Relaxed crystal structures

LiPSe3 (C2/m), relaxed in r2SCAN:
{"group": "C2/m", "cell": {"a": 11.585, "b": 7.401, "c": 6.798, "beta": 123.8}, "sites": [["Li", "4g", 0, 0.2376, 0], ["P", "4i", 0.1554, 0, 0.5786], ["Se", "4h", 0, 0.2285, 0.5], ["Se", "4i", 0.2056, 0, 0.3138], ["Se", "4i", 0.3228, 0, 0.945]]}

LiNbSe2 (P63/mmc), relaxed in r2SCAN:
{"group": "P6_3/mmc", "cell": {"a": 3.515, "c": 13.7}, "sites": [["Li", "2a", 0, 0, 0], ["Nb", "2d", "2/3", "1/3", 0.25], ["Se", "4f", "1/3", "2/3", 0.1283]]}

LiBiSe2 (I41/amd), relaxed in r2SCAN:
{"group": "I4_1/amd", "origin": 1, "cell": {"a": 5.79, "c": 11.687}, "sites": [["Bi", "4a", 0, 0, 0], ["Li", "4b", 0, 0, 0.5], ["Se", "8e", 0, 0, 0.2512]]}

Li2PdSe2 (Immm), relaxed in PBE:
{"group": "Immm", "cell": {"a": 4.905, "b": 3.756, "c": 11.714}, "sites": [["Pd", "2a", 0, 0, 0], ["Se", "4j", 0.5, 0, 0.3608], ["Li", "4i", 0, 0, 0.3084]]}

LiSbSe2 (Cm), relaxed in r2SCAN:
{"group": "Cm", "cell": {"a": 5.776, "b": 5.709, "c": 5.934, "beta": 92.49}, "sites": [["Li", "2a", 0, 0, 0], ["Sb", "2a", 0.4744, 0, 0.547], ["Se", "2a", 0.0133, 0, 0.4724], ["Se", "2a", 0.5076, 0, 0.97]]}
